Relaxed structures: amorphous Si64Mg36 oxynitride with 20% N

A learned potential made each cell by melting and quenching, and DFT then relaxed it at 0 K.

A cell of the glass, with its volume free (Mg15N12O49Si26), relaxed in r2SCAN+rVV10:
102
Lattice="10.732 0 0 0 10.732 0 0 0 10.732" pbc="T T T"
Si 0.518 6.496 0.26
Si 9.642 0.694 0.407
O 0.404 8.042 0.398
O 0.386 1.304 0.541
O 5.693 2.369 0.541
O 6.021 8.287 0.57
O 1.82 5.828 0.972
O 3.466 9.219 1.015
O 2.481 2.646 1.175
O 10.002 5.902 1.236
N 4.475 6.035 1.241
O 7.167 5.928 1.477
O 6.356 10.634 1.591
Mg 10.214 9.064 1.726
Si 6.202 1.469 1.774
O 9.401 0.312 1.992
Si 2.976 6.037 2.063
Mg 7.514 4.096 2.21
O 0.471 4.031 2.43
Si 5.795 5.957 2.365
Mg 6.648 8.935 2.407
Si 2.719 9.007 2.42
N 7.593 2.161 2.49
Si 1.916 3.316 2.542
O 1.175 9.455 2.706
O 3.002 4.542 2.834
Si 10.359 5.386 2.751
N 2.779 7.41 3.043
O 8.636 8.547 3.004
O 5.087 1.503 3.145
O 5.806 4.519 3.114
Si 8.7 1.192 3.235
O 3.505 10.128 3.369
O 8.993 4.737 3.477
O 5.673 7.094 3.56
N 1.915 2.242 3.803
Mg 4.464 3.339 3.842
O 0.24 6.379 3.861
Si 4.869 0.078 3.978
N 9.74 2.154 4.166
O 5.973 9.692 4.209
Mg 0.992 8.212 4.298
O 8.335 0.033 4.385
Si 8.81 9.168 4.489
Mg 3.833 6.863 4.633
Mg 2.315 0.382 4.678
Si 9.217 3.669 4.737
Si 0.584 2.355 4.809
O 10.263 9.18 5.144
O 2.808 5.368 5.276
O 4.222 0.573 5.425
O 0.033 3.89 5.407
Mg 6.082 7.943 5.42
O 1.964 9.453 5.64
O 7.934 3.82 5.669
Mg 0.885 5.691 5.737
O 7.867 8.624 5.738
N 4.193 3.175 5.838
O 1.02 1.313 5.992
O 4.244 8.149 6.046
Mg 7.539 10.639 6.348
N 6.462 1.556 6.549
Si 4.778 1.756 6.516
Si 3.467 4.513 6.465
Si 2.832 8.58 6.746
Mg 0.298 10.173 6.818
O 6.699 6.492 6.94
Si 7.383 2.914 6.972
O 10.139 6.364 7.018
N 1.857 7.241 7.024
Mg 8.429 7.227 7.156
O 4.426 5.456 7.361
O 8.857 2.37 7.505
O 2.124 4.197 7.505
Mg 1.769 2.099 7.724
Si 5.97 5.393 7.876
N 3.998 1.545 8.05
Si 0.527 7.07 7.992
O 2.898 9.708 7.967
N 8.789 10.393 7.967
N 6.569 3.851 8.102
O 0.26 0.999 8.388
O 10.686 8.605 8.384
Si 9.387 1.187 8.463
Si 3.609 0.126 8.881
Si 1.917 4.669 9.109
O 8.345 7.855 9.145
Si 9.271 9.188 9.067
Mg 5.492 2.588 9.385
N 0.772 5.941 9.355
O 5.849 5.929 9.509
O 1.469 3.146 9.604
O 3.399 4.933 9.723
O 4.821 10.112 9.675
O 3.935 7.611 9.822
O 2.568 0.717 10.015
O 8.872 1.578 10.026
Si 4.381 6.117 10.272
Mg 7.254 6.981 10.538
O 9.498 9.877 10.575
Si 1.739 1.912 10.685
Si 4.636 8.846 10.686

A cell of the glass, with its volume free (Mg14N12O48Si26), relaxed in r2SCAN+rVV10:
100
Lattice="10.6529 0 0 0 10.6529 0 0 0 10.6529" pbc="T T T"
O 6.603 4.898 0.065
N 5.463 7.141 0.136
N 10.395 5.062 0.177
O 7.766 2.63 0.298
O 8.504 7.127 0.597
O 9.396 0.43 0.695
Si 5.311 8.648 0.83
Mg 7.334 0.633 0.881
Mg 1.571 6.232 0.915
N 2.654 2.591 1.103
Si 5.642 5.808 1.123
Si 4.366 2.975 1.245
Mg 9.275 3.535 1.162
O 2.474 8.025 1.17
O 6.88 9.142 1.219
Si 9.647 6.114 1.299
N 4.39 4.715 1.667
Si 7.587 7.774 1.842
O 0.012 2.415 2.04
O 0.124 7.081 1.961
N 5.255 1.961 2.244
Si 9.725 1.003 2.29
N 6.647 6.404 2.407
O 4.667 8.727 2.366
Si 1.581 2.935 2.467
N 9.101 5.109 2.558
Si 3.184 8.152 2.636
N 1.726 4.669 2.657
N 8.161 1.388 2.766
Si 3.346 5.079 3.037
O 10.601 10.553 2.962
O 8.469 8.264 3.088
Si 6.682 2.165 3.165
Mg 10.451 8.692 3.182
O 6.89 3.78 3.324
Si 7.581 5.238 3.341
O 3.323 6.681 3.316
O 2.314 9.135 3.598
Mg 0.196 5.695 3.688
N 2.066 2.156 3.874
Mg 4.128 1.741 3.975
O 3.951 4.263 4.354
O 6.303 1.465 4.592
O 0.355 7.487 4.591
Mg 7.398 7.825 4.668
O 7.58 5.859 4.807
O 3.978 0.081 4.897
Si 2.613 9.909 5.023
Mg 8.359 1.143 5.066
Si 1.061 1.733 5.143
O 10.131 2.106 5.076
O 1.384 0.186 5.561
O 8.886 10.032 5.582
O 4.893 6.119 5.849
Si 4.378 4.611 5.903
O 10.304 5.501 5.919
O 6.032 8.511 5.888
Si 10.374 7.126 5.997
Mg 5.619 10.606 5.993
O 8.736 7.566 6.121
O 2.795 8.764 6.164
O 5.423 3.461 6.376
Mg 10.061 3.578 6.406
O 8.134 3.626 6.467
O 1.305 2.677 6.609
Mg 8.117 5.621 6.699
Si 5.548 7.253 6.824
Si 9.047 9.062 6.809
O 3.07 4.581 6.893
N 7.029 1.184 7.052
Si 6.824 2.871 7.053
N 10.623 8.373 7.235
Si 3.532 9.003 7.589
Si 1.958 3.728 7.682
O 6.682 6.517 7.674
O 4.4 10.348 7.652
O 4.421 7.705 7.891
O 8.075 9.43 8.058
O 0.617 4.556 8.188
Si 7.697 0.38 8.366
O 6.751 3.461 8.576
O 9.006 5.86 8.572
O 9.223 0.931 8.727
Si 0.748 8.461 8.706
O 2.336 8.865 8.726
O 2.576 3.124 9.032
Si 10.434 5.568 9.225
Mg 4.799 0.558 9.381
O 0.732 6.975 9.417
Mg 7.225 6.527 9.526
O 6.754 0.447 9.665
O 0.225 9.677 9.706
O 2.875 0.688 9.841
Si 10.201 0.516 9.934
O 0.566 1.757 10.086
Si 6.595 3.357 10.149
Si 2.169 2.052 10.204
O 5.067 2.755 10.391
Mg 2.681 9.563 10.581
O 4.592 9.74 10.613

A cell of the glass, with its volume free (Mg15N12O49Si26), relaxed in r2SCAN+rVV10:
102
Lattice="10.5611 0 0 0 10.5611 0 0 0 10.5611" pbc="T T T"
N 0.653 1.593 0.132
Mg 0.853 5.536 0.092
Si 0.963 10.356 0.141
Si 6.043 10.357 0.093
Mg 6.18 2.887 0.313
N 10.038 9.547 0.309
O 6.817 1.1 0.629
O 4.193 2.663 0.807
Si 10.077 7.931 0.888
Si 3.726 4.176 1.134
O 6.669 4.638 1.129
N 3.911 7.605 1.09
O 1.124 7.484 1.176
N 2.23 10.05 1.226
O 10.16 4.048 1.411
O 2.216 4.693 1.407
Si 0.027 2.428 1.528
O 5.277 9.866 1.504
Si 2.413 8.44 1.586
Mg 3.694 0.905 1.652
O 9.091 1.752 1.767
O 6.714 7.63 1.829
Si 5.241 8.291 1.971
O 9.393 8.083 2.434
O 4.469 4.595 2.534
O 8.399 5.753 2.538
Si 6.11 4.409 2.628
Si 9.632 4.754 2.836
Si 7.991 7.314 2.83
O 0.949 2.355 2.865
Si 8.039 2.208 3.018
N 6.498 2.8 2.983
Mg 2.19 5.532 3.209
O 2.249 8.199 3.249
O 3.456 1.842 3.362
O 4.872 8.404 3.549
O 9.017 3.43 3.7
N 0.189 5.607 3.711
O 6.325 5.353 3.938
Mg 0.267 8.283 3.943
O 8.056 0.931 4.015
Si 2.141 2.477 3.985
O 10.311 10.063 4.271
Mg 5.1 2.282 4.393
N 7.575 7.697 4.432
Si 3.492 7.98 4.381
O 2.413 4.019 4.513
N 3.422 6.375 4.66
O 5.288 0.434 4.883
Mg 6.613 9.492 4.909
Si 9.157 0.25 5.019
Si 7.052 6.222 5.062
Si 10.162 5.787 5.293
O 1.764 1.754 5.37
O 3.286 9.249 5.38
Si 3.489 4.942 5.529
O 8.47 5.462 5.495
O 10.402 7.331 5.641
O 4.695 3.828 5.656
Mg 8.943 3.425 5.843
O 9.792 1.547 5.89
O 8.218 9.954 6.005
Si 4.425 10.239 6.032
O 10.545 4.554 6.274
O 6.065 6.229 6.385
Si 0.75 1.235 6.474
Mg 8.918 8.231 6.515
O 5.549 9.243 6.63
O 0.968 10.252 6.729
O 7.443 3.082 6.979
O 3.88 0.794 7.091
N 2.977 5.3 7.125
Mg 5.755 4.172 7.291
Mg 1.33 4.269 7.538
O 2.106 8.017 7.491
O 0.83 2.165 7.817
O 7.417 7.888 7.912
Si 1.004 9.142 7.915
Si 3.014 6.762 7.963
Si 6.196 6.793 7.971
O 10.076 8.581 8.062
Mg 6.653 9.814 8.125
Si 7.343 2.334 8.416
O 7.876 0.828 8.537
O 5.567 2.461 8.549
Si 4.323 1.261 8.609
N 4.62 7.145 8.643
O 6.696 5.453 8.704
O 2.984 2.024 9.159
O 1.517 10.026 9.186
Si 1.427 2.4 9.373
Mg 8.717 8.223 9.398
N 4.972 10.548 9.413
O 1.133 3.981 9.451
O 2.42 6.548 9.556
O 7.852 3.2 9.68
Si 3.966 6.642 10.192
O 7.227 9.35 10.155
Mg 7.945 5.168 10.264
Mg 8.589 0.496 10.539
O 4.359 5.106 10.495
N 9.466 6.67 10.525

A cell of the glass, with its volume free (Mg14N12O46Si25), relaxed in r2SCAN+rVV10:
97
Lattice="10.4402 0 0 0 10.4402 0 0 0 10.4402" pbc="T T T"
Si 8.991 6.491 0.037
N 2.979 1.437 0.078
O 5.237 4.709 0.169
N 8.014 0.854 0.328
O 4.973 9.854 0.322
Si 6.609 1.83 0.574
O 7.186 3.338 0.648
O 7.142 8.573 0.586
O 3.129 7.389 1.237
N 9.86 9.301 1.175
Si 8.267 9.817 1.24
O 0.279 4.31 1.431
O 8.992 6.549 1.642
O 5.546 1.529 1.694
O 3.407 4.311 1.669
Si 4.917 4.919 1.845
Mg 7.21 7.306 2.223
O 5.552 6.306 2.298
Mg 3.805 2.204 2.463
Si 0.229 9.502 2.645
Mg 1.746 4.211 2.682
O 1.775 9.009 2.71
Si 3.106 8.063 2.767
N 7.567 9.894 2.753
Mg 5.606 10.372 2.797
Mg 9.757 5.228 2.965
O 4.515 8.834 3.033
O 0.2 0.607 3.118
O 5.391 3.873 3.079
O 2.045 2.428 3.33
Si 0.584 1.958 3.938
N 9.892 3.17 3.882
O 1.032 5.572 3.856
O 9.829 8.694 3.878
O 4.761 1.231 3.981
Si 8.205 9.152 4.098
N 3.126 7.13 4.232
O 7.258 7.796 4.246
Mg 5.219 7.318 4.315
Si 6.004 4.087 4.584
O 8.663 5.338 4.58
O 7.293 3.176 4.903
Si 8.86 3.782 5
Si 2.025 6.073 4.999
O 5.971 5.594 5.069
Si 4.71 1.5 5.518
O 0.686 1.551 5.538
O 8.373 9.92 5.484
O 4.903 3.311 5.712
O 2.74 4.706 5.682
Mg 7.708 6.5 5.761
O 3.234 1.251 6.049
Mg 2.861 8.373 5.966
Mg 10.121 8.994 6.1
O 1.536 6.878 6.364
O 1.519 9.694 6.368
Si 1.749 0.847 6.498
N 5.825 0.854 6.609
N 4.795 8.437 6.609
O 9.146 3.769 6.666
Si 3.917 4.422 6.735
O 9.085 7.469 6.799
Mg 7.842 0.297 7.071
O 4.532 5.816 7.247
Si 5.314 9.853 7.416
O 6.904 6.992 7.654
Si 5.254 7.191 7.729
Mg 5.592 2.501 7.912
O 1.6 1.41 7.995
O 3.846 3.471 8.026
Si 8.237 8.211 8.027
O 9.297 9.603 8
Si 8.462 3.388 8.074
O 8.445 1.691 8.182
Mg 1.171 6.627 8.301
N 6.905 3.94 8.366
O 4.112 10.399 8.427
N 6.693 9.376 8.46
O 2.66 5.902 9.445
N 4.781 7.591 9.395
O 1.847 8.248 9.393
O 9.005 7.748 9.458
Si 1.661 1.752 9.559
N 9.371 3.308 9.568
Si 9.144 1.602 9.721
O 5.599 1.681 9.668
O 1.499 3.417 9.722
O 10.31 5.72 9.738
Mg 0.128 9.271 9.687
Si 4.281 0.631 9.905
Mg 3.381 4.165 9.906
Si 5.919 8.79 9.928
O 0.212 0.993 9.98
Si 6.747 4.45 9.956
Si 3.11 7.357 10.035
O 7.569 5.795 10.193
Si 0.16 4.182 10.307

A cell of the glass, with its volume free (Mg14N12O48Si26), relaxed in r2SCAN+rVV10:
100
Lattice="10.7316 0 0 0 10.7316 0 0 0 10.7316" pbc="T T T"
O 10.493 2.512 0.067
Si 5.545 9.092 0.307
Mg 1.543 10.227 0.277
O 4.679 5.078 0.38
O 2.754 7.144 0.486
Si 7.742 3.307 0.705
N 3.629 2.533 0.896
O 8.426 4.762 0.92
O 10.233 0.133 1.022
O 0.429 5.169 1.105
O 6.253 3.04 1.231
Si 4.763 3.775 1.268
Si 9.879 9.282 1.29
Si 10.018 1.68 1.35
Mg 4.544 6.882 1.445
O 8.408 2.044 1.52
O 0.673 8.783 1.503
O 2.255 0.381 1.841
Si 9.725 5.223 1.839
O 5.424 9.011 1.973
Mg 1.417 6.98 2.05
Si 3.344 1.466 2.245
O 9.793 6.725 2.474
O 4.81 0.789 2.586
O 8.891 9.068 2.563
O 10.655 2 2.8
O 4.836 4.184 2.825
Mg 6.627 1.541 3.099
O 9.424 4.251 3.113
Mg 1.835 9.873 3.218
N 3.836 6.642 3.311
Si 5.115 9.961 3.35
Si 8.962 7.74 3.485
O 2.828 2.179 3.636
Si 10.396 3.208 3.845
O 7.644 6.914 3.859
Si 4.541 5.299 3.997
N 3.682 9.417 3.98
O 1.034 4.003 4.079
N 1.498 7.871 4.144
N 6.438 10.423 4.267
Si 3.207 7.857 4.365
O 0.386 10.346 4.429
Si 2.37 3.322 4.694
O 9.674 8.118 4.91
N 7.201 2.16 4.951
N 3.563 4.442 5.03
O 5.837 5.529 4.954
Si 0.483 8.838 5.094
O 9.807 2.695 5.293
Si 7.289 6.116 5.258
O 8.259 4.799 5.509
Si 7.062 0.544 5.579
Si 8.215 3.181 5.739
Mg 10.387 0.529 6.034
O 3.557 7.438 5.972
O 8.502 10.678 6.122
N 2.17 3.078 6.393
O 7.519 7.085 6.495
Si 3.68 3.927 6.632
Mg 8.606 8.769 6.683
N 0.617 9.274 6.743
O 4.861 2.89 6.947
O 3.456 0.503 7.093
O 6.2 0.689 7.11
Si 3.137 6.726 7.319
O 8.163 3.071 7.418
Si 4.723 1.336 7.453
O 3.783 5.254 7.578
O 1.504 6.677 7.551
O 0.547 1.35 7.723
Mg 10.474 5.553 7.794
Si 1.415 2.782 7.865
O 9.933 7.423 8.026
Si 0.647 8.148 7.997
Mg 1.937 10.567 8.022
O 0.167 3.763 8.333
O 6.443 5.12 8.505
Mg 7.899 6.894 8.45
O 7.749 8.802 8.462
Si 7.724 4.186 8.574
O 3.757 7.391 8.7
O 8.891 5.232 8.843
Mg 9.767 1.987 8.927
N 2.498 3.189 9.122
O 8.67 0.445 9.242
O 4.808 1.615 9.154
Mg 6.734 1.079 9.273
N 1.534 8.832 9.291
Mg 5.041 5.987 9.462
Si 8.068 9.722 9.734
O 2.389 0.694 9.825
O 7.681 3.018 9.81
Si 3.327 1.986 9.947
Si 2.943 8.153 9.96
Mg 1.022 3.956 10.363
O 3.953 9.333 10.507
N 6.653 10.212 10.522
O 5.751 7.496 10.661
O 9.139 8.836 10.664

A cell of the glass, with its volume free (Mg15N12O49Si26), relaxed in r2SCAN+rVV10:
102
Lattice="10.6426 0 0 0 10.6426 0 0 0 10.6426" pbc="T T T"
Si 5.305 8.063 0.047
Si 5.362 0.511 0.054
Si 8.307 0.469 0.336
O 10.022 3.042 0.295
O 8.439 9.427 0.446
N 6.825 1.298 0.463
Mg 0.791 5.88 0.502
N 5.393 9.603 0.633
Si 2.569 0.35 0.871
Mg 2.661 8.062 0.941
O 4.014 1.231 1.034
O 1.373 1.444 1.118
Mg 3.405 3.295 1.142
O 5.272 3.978 1.198
O 9.49 5.491 1.152
O 4.577 7.192 1.349
O 1.689 4.367 1.373
Si 10.517 2.005 1.538
N 9.272 0.885 1.667
O 1.404 7.061 1.917
O 2.771 9.775 1.916
O 7.677 3.582 2.45
Si 6.222 4.235 2.478
Mg 4.747 10.066 2.479
Mg 7.458 1.597 2.556
O 6.55 5.918 2.612
Mg 8.584 6.024 2.817
Si 5.279 6.979 2.831
Mg 9.459 9.63 2.805
Si 1.396 4.03 2.897
N 0.243 2.758 3.092
O 9.792 7.582 3.099
O 5.78 0.876 3.27
O 2.882 3.386 3.308
Si 0.68 7.058 3.325
N 5.46 8.443 3.63
O 0.725 5.327 3.734
O 5.43 3.677 3.782
O 4.299 6.161 3.834
O 7.847 9.857 3.768
N 0.297 10.582 3.883
Si 0.316 1.527 4.394
Si 4.037 3.266 4.489
N 1.537 7.86 4.508
Si 6.762 9.047 4.601
O 8.612 5.578 4.774
Mg 3.593 8.241 4.75
Si 1.187 9.494 4.804
Si 5.762 0.97 4.877
O 2.804 10.099 4.912
Mg 9.977 4.257 4.963
N 4.284 1.751 5.235
O 9.613 2.207 5.207
O 7.07 1.826 5.334
N 1.584 1.871 5.515
O 3.669 4.454 5.53
Si 4.627 5.796 5.496
O 7.471 7.886 5.526
O 5.894 10.127 5.562
Si 2.949 0.85 5.827
Si 7.62 6.295 5.86
N 6.159 5.519 6.057
Si 8.393 1.813 6.245
O 3.699 6.938 6.157
O 0.746 4.342 6.317
Mg 1.758 6.133 6.276
O 0.632 9.572 6.32
O 8.751 0.37 6.899
Si 1.382 2.96 6.856
O 3.023 0.399 7.338
O 8.302 2.97 7.357
O 8.317 5.956 7.404
N 0.195 6.988 7.381
O 2.91 3.138 7.464
Si 0.691 8.573 7.586
Mg 6.921 4.446 7.738
O 2.295 8.361 7.946
O 0.661 2.229 8.105
O 3.04 5.588 8.284
Si 9.671 6.308 8.325
Si 9.019 10.272 8.301
O 5.266 4.006 8.649
Si 3.65 4.078 8.604
O 7.802 9.225 8.621
O 10.411 9.506 8.583
Mg 3.781 9.808 8.626
Mg 9.608 2.671 8.847
Mg 2.551 1.565 8.889
Si 2.959 7.134 8.904
O 4.868 0.81 9.207
O 10.091 4.95 9.264
N 4.337 7.922 9.364
O 8.964 0.818 9.462
O 9.205 7.242 9.6
O 3.104 3.289 9.897
O 7.82 4.056 9.877
Si 8.045 8.297 9.959
O 2.416 10.516 9.995
O 1.903 7.007 10.104
Mg 6.144 3.16 10.267
O 6.8 7.41 10.468
Si 9.171 4.454 10.635
